Relaxed structures from a DFT study of one Mn atom on free-standing monolayer 1T-TiS2 with one S vacancy in the upper face

They can include metastable forms and reference structures, such as a clean host or a free molecule. Learned potentials proposed many of the starting structures, and made any amorphous part.

A slab (MnS31Ti16, net moment 1 μB), relaxed in r2SCAN+rVV10:
48
Lattice="13.645 0 0 -6.8225 11.8169 0 0 0 17" pbc="T T F"
S 3.591 2.105 6.998
S 10.072 2.063 6.979
S 6.795 7.655 6.999
S -0.014 1.982 7.096
S 6.82 2.001 7.124
S 5.129 4.917 7.095
S 8.5 4.911 7.124
S -1.754 4.977 7.105
S 1.69 4.967 7.106
S -0.04 7.901 7.125
S 3.366 7.87 7.106
S 1.635 10.847 7.105
S 5.099 10.839 7.097
S -3.454 7.907 7.17
S -1.752 10.854 7.17
S -5.3 10.938 7.561
Ti 11.65 1.151 8.225
Ti 1.932 1.355 8.287
Ti 6.614 9.467 8.289
Ti -0.039 3.985 8.481
Ti 3.454 4.078 8.543
Ti 5.017 6.787 8.543
Ti -1.698 6.883 8.544
Ti 1.666 6.915 8.508
Ti 0.012 9.847 8.544
Ti 3.35 9.857 8.482
Ti 5.153 1.04 8.571
Ti 8.4 0.987 8.562
Ti 6.815 3.944 8.597
Ti 10.168 4.049 8.561
Ti 8.498 6.836 8.572
Ti -3.285 9.775 8.57
S 10.296 0.062 9.833
S 11.917 2.869 9.833
S 1.661 2.975 9.909
S -0.029 5.91 9.941
S 1.689 8.887 9.941
S 5.076 8.89 9.91
S 3.41 0.167 10.002
S 5.101 3.005 9.973
S 8.512 2.964 9.966
S -3.409 5.907 9.989
S 6.77 5.896 9.974
S 3.334 5.953 9.995
S 8.383 8.781 10.004
S -1.725 8.874 10.021
Mn -5.434 11.016 9.985
S 0.001 11.816 9.989

A slab (MnS31Ti16, net moment 3 μB), relaxed in r2SCAN+rVV10:
48
Lattice="13.645 0 0 -6.8225 11.8169 0 0 0 17" pbc="T T F"
Mn 13.641 0.003 6.522
S 3.575 2.065 7.465
S 10.07 2.064 7.465
S 6.822 7.688 7.465
S -0.004 2.013 7.569
S 6.821 1.994 7.596
S 5.138 4.912 7.595
S 8.506 4.913 7.596
S -1.713 4.952 7.593
S 1.709 4.953 7.597
S -3.39 7.862 7.596
S -0.002 7.879 7.597
S 3.387 7.861 7.597
S -5.086 10.815 7.57
S -1.681 10.822 7.597
S 1.677 10.824 7.593
S 5.078 10.814 7.569
Ti 2.03 1.175 8.772
Ti 11.613 1.173 8.773
Ti 6.82 9.471 8.772
Ti 5.22 0.983 9.043
Ti 8.425 0.981 9.039
Ti 3.463 4.032 9.041
Ti 10.185 4.03 9.039
Ti -0.004 4.068 9.032
Ti 5.063 6.802 9.041
Ti 8.582 6.804 9.042
Ti -1.705 6.894 8.993
Ti 1.697 6.898 8.987
Ti -3.299 9.782 9.039
Ti 0 9.846 8.993
Ti 3.297 9.787 9.032
Ti 6.828 3.936 9.083
S 3.333 0.029 10.33
S 10.302 0.031 10.333
S 1.688 2.879 10.329
S 11.947 2.88 10.333
S 5.173 8.916 10.328
S 8.464 8.916 10.33
S 5.113 2.954 10.447
S -0.004 5.915 10.449
S 6.821 5.912 10.447
S 1.698 8.863 10.449
S 8.526 2.955 10.451
S -3.385 5.926 10.478
S 3.378 5.928 10.474
S -1.704 8.862 10.451
S -0.003 11.785 10.478

A slab (MnS31Ti16, net moment 1 μB), relaxed in r2SCAN+rVV10:
48
Lattice="13.645 0 0 -6.8225 11.8169 0 0 0 17" pbc="T T F"
Mn 8.535 8.83 6.562
S 10.093 2.047 7.447
S 3.54 2.056 7.426
S 6.741 7.686 7.363
S 5.109 4.898 7.544
S 8.509 4.897 7.537
S -3.315 7.843 7.505
S -0.011 1.905 7.611
S 6.818 1.994 7.552
S -1.703 4.926 7.564
S 1.71 4.94 7.564
S 0.011 7.882 7.574
S 3.39 7.896 7.56
S -1.7 10.819 7.576
S 1.687 10.829 7.576
S -5.174 10.88 7.556
S 5.154 10.868 7.635
Ti 1.981 1.199 8.73
Ti 11.631 1.153 8.764
Ti 6.784 9.526 8.783
Ti 5.217 0.993 8.988
Ti 8.41 0.985 9.002
Ti -0.013 3.909 8.953
Ti 6.815 3.959 9.03
Ti 10.165 4.035 9.005
Ti 3.467 4.062 8.987
Ti -1.641 6.829 9.011
Ti 8.566 6.822 8.971
Ti 1.7 6.903 8.954
Ti 5.078 6.88 8.972
Ti 0.04 9.826 8.983
Ti -3.331 9.881 9.041
Ti 3.417 9.863 8.989
S 3.318 0.043 10.313
S 10.275 0.043 10.342
S 1.726 2.89 10.314
S 11.929 2.889 10.332
S 8.473 8.885 10.303
S 5.112 2.958 10.393
S 8.515 2.965 10.404
S -3.385 5.921 10.426
S 0.013 5.863 10.395
S 3.393 5.912 10.419
S 6.821 5.91 10.377
S -1.723 8.854 10.392
S 1.712 8.858 10.401
S 5.141 8.852 10.358
S -0.009 11.786 10.438

A slab (MnS31Ti16, net moment 6 μB), relaxed in r2SCAN+rVV10:
48
Lattice="13.645 0 0 -6.8225 11.8169 0 0 0 17" pbc="T T F"
Mn 13.632 0.007 6.509
S 3.574 2.061 7.479
S 10.075 2.061 7.479
S 6.824 7.692 7.479
S -0.003 2.007 7.587
S 6.823 1.993 7.604
S 1.711 4.949 7.604
S 5.141 4.91 7.599
S 8.508 4.911 7.604
S -1.708 4.951 7.603
S -3.391 7.868 7.617
S 0 7.878 7.605
S 3.392 7.861 7.604
S -5.104 10.824 7.593
S -1.687 10.819 7.617
S 1.681 10.82 7.603
S 5.083 10.816 7.587
Ti 2.034 1.181 8.798
Ti 11.611 1.174 8.794
Ti 6.817 9.465 8.798
Ti 3.469 4.035 9.046
Ti 0.003 4.064 9.044
Ti 5.063 6.794 9.046
Ti -1.703 6.885 9.003
Ti 1.698 6.898 8.987
Ti 0.009 9.849 9.002
Ti 3.304 9.782 9.044
Ti 5.225 0.99 9.058
Ti 8.424 0.981 9.053
Ti 6.838 3.93 9.089
Ti 10.185 4.031 9.053
Ti 8.578 6.797 9.057
Ti -3.293 9.779 9.064
S 3.332 0.027 10.347
S 1.685 2.885 10.344
S 5.166 8.915 10.344
S 8.466 8.918 10.347
S 10.295 0.031 10.35
S 11.944 2.885 10.35
S 5.112 2.957 10.457
S 8.521 2.958 10.465
S -3.382 5.931 10.491
S -0.01 5.919 10.455
S 3.371 5.931 10.478
S 6.817 5.911 10.457
S -1.709 8.865 10.465
S 1.691 8.866 10.456
S -0.005 11.781 10.491

A slab (MnS31Ti16, net moment 3 μB), relaxed in r2SCAN+rVV10:
48
Lattice="13.645 0 0 -6.8225 11.8169 0 0 0 17" pbc="T T F"
S 3.541 2.022 6.486
S 10.098 2.022 6.487
S 6.821 7.7 6.49
S 6.82 1.977 6.582
S -1.741 4.936 6.579
S 1.738 4.935 6.578
S 5.147 4.904 6.581
S 8.493 4.905 6.581
S -3.424 7.86 6.607
S -0.002 7.858 6.63
S 3.42 7.858 6.606
S -5.162 10.843 6.642
S -1.698 10.807 6.61
S 1.692 10.808 6.606
S 5.159 10.843 6.641
S -0.001 1.866 6.659
Ti 1.99 1.089 7.772
Ti 11.65 1.089 7.771
Ti -0.003 3.955 7.837
Ti 6.821 9.503 7.786
Ti 5.215 0.961 8.023
Ti 8.426 0.959 8.022
Ti 3.492 4.015 8.016
Ti 10.148 4.016 8.016
Ti 5.084 6.79 8.048
Ti -1.763 6.926 7.984
Ti 1.756 6.926 7.983
Ti -0.002 9.827 8.012
Ti -3.428 9.851 8.025
Ti 3.422 9.852 8.019
Ti 6.821 3.911 8.059
Ti 8.557 6.787 8.051
S 3.356 0.022 9.379
S 10.285 0.021 9.378
S 1.746 2.849 9.408
S 11.895 2.849 9.406
S 5.125 2.939 9.439
S 8.515 2.939 9.439
S -0.002 5.921 9.441
S -1.733 8.859 9.427
S 1.729 8.86 9.424
S 5.185 8.879 9.37
S 8.454 8.88 9.372
S -3.387 5.911 9.47
S 3.383 5.91 9.468
S 6.819 5.88 9.459
S -0.004 11.765 9.469
Mn -0.003 3.879 10.514

A slab (MnS31Ti16, net moment 1 μB), relaxed in r2SCAN+rVV10:
48
Lattice="13.645 0 0 -6.8225 11.8169 0 0 0 17" pbc="T T F"
S 3.548 2.132 6.497
S 10.093 2.131 6.498
S 6.821 7.813 6.547
S 6.822 2.058 6.591
S -1.707 5.022 6.627
S 1.7 5.023 6.628
S 5.14 5 6.611
S 8.505 5 6.611
S -3.396 7.968 6.65
S -0.004 7.962 6.629
S -1.669 10.916 6.609
S 1.667 10.918 6.606
S -0.004 1.987 6.665
S 3.39 7.971 6.651
S -5.17 10.929 6.71
S 5.164 10.928 6.709
Ti 1.99 1.24 7.798
Ti 11.65 1.237 7.8
Ti 6.819 9.64 7.805
Ti 6.824 3.928 8.035
Ti -0.006 3.981 8.017
Ti 3.443 4.113 8.044
Ti 10.196 4.108 8.045
Ti 5.005 6.89 8.012
Ti 8.632 6.886 8.02
Ti -1.671 6.963 8.046
Ti 1.656 6.964 8.043
Ti -3.298 9.99 7.988
Ti 3.289 9.991 7.985
Ti 5.21 1.071 8.074
Ti 8.436 1.071 8.072
Ti -0.005 9.9 8.087
S 3.369 0.136 9.389
S 10.27 0.133 9.39
S 1.712 2.964 9.387
S 11.925 2.963 9.389
S 6.817 0.056 9.504
S 5.12 3.035 9.455
S 8.517 3.036 9.461
S 6.818 5.909 9.507
S -3.383 6.003 9.502
S -0.005 5.958 9.461
S 3.373 6.004 9.497
S -5.119 9.035 9.457
S -1.724 8.958 9.47
S 1.714 8.956 9.464
S 5.117 9.034 9.459
Mn 6.825 7.944 10.503

A slab (MnS31Ti16, net moment 3 μB), relaxed in r2SCAN+rVV10:
48
Lattice="13.645 0 0 -6.8225 11.8169 0 0 0 17" pbc="T T F"
S 3.362 1.953 6.604
S 6.8 1.952 6.592
S 10.225 1.959 6.639
S -1.745 4.898 6.615
S 1.703 4.888 6.575
S 5.102 4.945 6.596
S 8.474 4.899 6.573
S -0.046 7.849 6.585
S -3.452 7.856 6.596
S -1.75 10.845 6.558
S 1.718 10.766 6.648
S -0.093 1.921 6.696
S 3.372 7.926 6.662
S 6.81 7.923 6.679
S -5.244 10.768 6.681
Ti 1.747 0.935 7.972
Ti 8.487 0.946 8.005
Ti 5.114 0.985 8.007
Ti 6.788 3.908 8.037
Ti 10.142 3.937 8.023
Ti -0.001 4.006 7.998
Ti 3.468 3.975 7.986
Ti 1.607 6.785 7.987
Ti 8.54 6.755 8.01
Ti -1.761 6.866 7.959
Ti 5.076 6.904 8.046
Ti -3.357 9.828 8.004
Ti -0.148 9.828 7.981
Ti 11.859 1.287 8.213
Ti 3.074 9.659 8.232
Ti 7.058 9.617 8.268
S 5.093 2.936 9.429
S 8.472 2.917 9.438
S -0.055 5.914 9.446
S 3.379 5.887 9.426
S 6.79 5.874 9.434
S 10.192 5.919 9.448
S -1.743 8.825 9.437
S 5.07 8.904 9.391
S 6.731 11.746 9.442
S -3.438 11.809 9.428
S -0.053 11.798 9.416
S 3.417 11.76 9.358
S 1.759 2.973 9.485
S 1.526 8.766 9.542
S 11.83 3.132 9.626
S -5.02 8.759 9.565
Mn -0.027 1.974 10.442

A slab (MnS31Ti16, net moment 6 μB), relaxed in r2SCAN+rVV10:
48
Lattice="13.645 0 0 -6.8225 11.8169 0 0 0 17" pbc="T T F"
S 3.546 2.025 6.463
S 10.099 2.022 6.465
S -1.746 4.937 6.546
S 1.75 4.931 6.539
S 6.824 7.703 6.475
S 0.004 1.859 6.639
S 6.823 1.975 6.557
S 5.153 4.905 6.559
S 8.491 4.903 6.559
S -3.425 7.866 6.587
S 0 7.852 6.604
S 3.425 7.86 6.58
S -5.159 10.838 6.624
S -1.699 10.805 6.591
S 1.697 10.802 6.579
S 5.167 10.845 6.624
Ti 2.003 1.082 7.75
Ti -0.005 3.973 7.704
Ti 11.632 1.077 7.76
Ti 6.818 9.498 7.78
Ti 5.222 0.957 7.999
Ti 8.425 0.952 7.996
Ti 6.83 3.905 8.039
Ti 3.517 4.011 7.999
Ti 10.126 4.008 8.001
Ti 5.089 6.786 8.033
Ti 8.553 6.782 8.041
Ti -1.778 6.961 7.969
Ti 1.764 6.963 7.965
Ti -0.001 9.834 7.985
Ti -3.435 9.857 8.014
Ti 3.423 9.858 7.994
S 3.355 0.026 9.367
S 10.273 0.022 9.367
S 1.718 2.862 9.368
S 5.121 2.937 9.421
S 8.511 2.94 9.427
S 11.923 2.86 9.364
S 0 5.876 9.386
S 3.378 5.91 9.441
S 6.818 5.876 9.443
S -1.734 8.855 9.415
S 1.723 8.859 9.409
S 5.18 8.879 9.354
S 8.454 8.88 9.363
S -3.387 5.91 9.454
S -0.007 11.765 9.454
Mn -0.006 3.875 10.537

A slab (MnS31Ti16, net moment 1 μB), relaxed in r2SCAN+rVV10:
48
Lattice="13.645 0 0 -6.8225 11.8169 0 0 0 17" pbc="T T F"
S 3.571 2.061 6.978
S 10.053 2.107 7
S 6.848 7.652 7.001
S 0.011 1.98 7.1
S 6.823 2 7.125
S 5.144 4.91 7.125
S 8.514 4.914 7.096
S -1.691 4.968 7.106
S 1.753 4.975 7.103
S -3.37 7.868 7.111
S 0.037 7.901 7.128
S -5.1 10.834 7.099
S -1.637 10.845 7.111
S 3.455 7.905 7.171
S 1.752 10.856 7.173
S 5.298 10.939 7.568
Ti 1.991 1.152 8.223
Ti 11.711 1.36 8.293
Ti 7.024 9.465 8.291
Ti 0.034 3.99 8.483
Ti 10.187 4.074 8.548
Ti 8.622 6.785 8.546
Ti -1.677 6.908 8.516
Ti 1.69 6.886 8.537
Ti -0.015 9.842 8.546
Ti -3.355 9.859 8.489
Ti 5.246 0.989 8.567
Ti 8.495 1.036 8.572
Ti 6.835 3.943 8.596
Ti 3.474 4.048 8.56
Ti 5.142 6.837 8.571
Ti 3.281 9.774 8.571
S 3.341 0.063 9.835
S 1.725 2.869 9.831
S -1.668 2.979 9.914
S 0.023 5.911 9.943
S -5.083 8.89 9.912
S -1.695 8.89 9.945
S 10.229 0.166 10.007
S 5.126 2.963 9.963
S 8.537 3.008 9.979
S 3.401 5.904 9.985
S 6.869 5.895 9.974
S -3.342 5.954 10.003
S 5.254 8.778 10.005
S 1.714 8.869 10.022
Mn 5.428 11.014 9.99
S -0.009 11.815 9.99

A slab (MnS31Ti16, net moment 3 μB), relaxed in r2SCAN+rVV10:
48
Lattice="13.645 0 0 -6.8225 11.8169 0 0 0 17" pbc="T T F"
S 3.635 2.048 7.002
S 10.114 2.007 6.977
S 6.84 7.598 7.002
S 0.03 1.926 7.098
S 6.862 1.944 7.126
S -1.71 4.921 7.106
S 1.735 4.91 7.108
S 5.173 4.86 7.097
S 8.544 4.855 7.126
S 0.005 7.844 7.127
S 3.41 7.813 7.108
S 1.679 10.791 7.106
S 5.144 10.782 7.099
S -3.409 7.851 7.173
S -1.709 10.797 7.172
S -5.257 10.882 7.567
Ti 11.692 1.097 8.221
Ti 1.974 1.3 8.291
Ti 6.657 9.41 8.291
Ti 0.004 3.932 8.483
Ti 3.498 4.021 8.546
Ti 5.062 6.73 8.546
Ti -1.654 6.828 8.545
Ti 1.712 6.859 8.511
Ti 0.056 9.789 8.546
Ti 3.393 9.802 8.483
Ti 8.443 0.931 8.562
Ti 5.195 0.983 8.575
Ti 6.859 3.887 8.599
Ti 10.212 3.993 8.563
Ti 8.543 6.78 8.575
Ti -3.241 9.719 8.574
S 10.341 0.007 9.832
S 11.961 2.812 9.832
S 1.704 2.92 9.912
S 0.014 5.854 9.942
S 1.734 8.831 9.943
S 5.119 8.834 9.912
S 3.454 0.11 10.005
S 5.146 2.949 9.976
S 8.556 2.906 9.967
S 6.814 5.839 9.976
S -3.364 5.85 9.991
S 3.378 5.897 9.998
S 8.427 8.723 10.007
S -1.679 8.816 10.023
Mn -5.392 10.96 9.99
S 0.047 11.76 9.991

A slab (MnS31Ti16, net moment 1 μB), relaxed in r2SCAN+rVV10:
48
Lattice="13.645 0 0 -6.8225 11.8169 0 0 0 17" pbc="T T F"
S 3.619 2.131 7
S 10.023 2.128 6.999
S 6.823 7.763 6.977
S 6.823 2.058 7.096
S 5.142 4.978 7.126
S 8.501 4.979 7.126
S -3.389 7.883 7.111
S -0.002 7.905 7.128
S 3.39 7.882 7.103
S -5.111 10.888 7.1
S -1.677 10.872 7.112
S 1.673 10.868 7.106
S 5.112 10.888 7.099
S -1.703 4.942 7.173
S 1.704 4.944 7.171
S -0.002 1.83 7.568
Ti 6.819 9.586 8.222
Ti 2.137 1.073 8.291
Ti 11.499 1.065 8.293
Ti 5.257 1.028 8.547
Ti 8.387 1.029 8.548
Ti -1.709 6.981 8.547
Ti 1.702 6.979 8.537
Ti -3.394 9.863 8.489
Ti 0.001 9.887 8.517
Ti 3.382 9.861 8.483
Ti 3.472 4.017 8.571
Ti 6.824 3.995 8.597
Ti 10.172 4.014 8.571
Ti -0.002 4.158 8.572
Ti 8.588 6.849 8.568
Ti 5.052 6.855 8.561
S 5.2 8.96 9.831
S 8.438 8.963 9.835
S 3.403 0.028 9.912
S 10.231 0.025 9.914
S -1.725 8.91 9.945
S 1.715 8.913 9.943
Mn -0.003 1.678 9.99
S 1.847 2.948 10.005
S 11.793 2.946 10.008
S 5.151 2.991 9.975
S 8.486 2.99 9.979
S -3.415 5.988 9.991
S -0.002 5.97 10.023
S 3.409 5.99 9.985
S 6.819 5.968 9.964
S -0.005 11.805 10.003

A slab (S31Ti16), relaxed in r2SCAN+rVV10:
47
Lattice="13.645 0 0 -6.8225 11.8169 0 0 0 17" pbc="T T F"
S -1.737 4.893 7.025
S 1.696 4.89 7.007
S 8.481 4.898 7.013
S -3.454 7.864 7.023
S -0.036 7.857 7.021
S -1.738 10.848 7.001
S -0.105 1.905 7.129
S 3.357 1.943 7.054
S 6.812 1.948 7.06
S 10.281 1.913 7.137
S 5.089 4.928 7.065
S 3.373 7.926 7.12
S 6.797 7.946 7.14
S -5.226 10.778 7.124
S 1.73 10.777 7.112
Ti 5.081 0.967 8.447
Ti 0.02 3.987 8.438
Ti 10.147 3.97 8.41
Ti 1.626 6.798 8.441
Ti 8.513 6.809 8.418
Ti -1.745 6.877 8.379
Ti -3.357 9.842 8.442
Ti -0.134 9.824 8.437
Ti 8.492 0.942 8.495
Ti 1.672 0.962 8.483
Ti 3.388 3.915 8.457
Ti 6.75 3.898 8.49
Ti 5.067 6.895 8.506
Ti 11.923 1.267 8.735
Ti 3.083 9.668 8.699
Ti 7.065 9.699 8.733
S 10.196 5.887 9.844
S 5.076 8.914 9.835
S 3.428 11.762 9.838
S 5.076 2.934 9.876
S 8.493 2.948 9.863
S 1.68 2.952 9.87
S -0.068 5.896 9.864
S 3.362 5.878 9.874
S 6.798 5.884 9.867
S -1.749 8.807 9.87
S -3.426 11.802 9.873
S -0.056 11.797 9.871
S 6.757 11.782 9.878
S -1.751 3.095 9.997
S -5.018 8.755 9.999
S 1.523 8.758 9.997
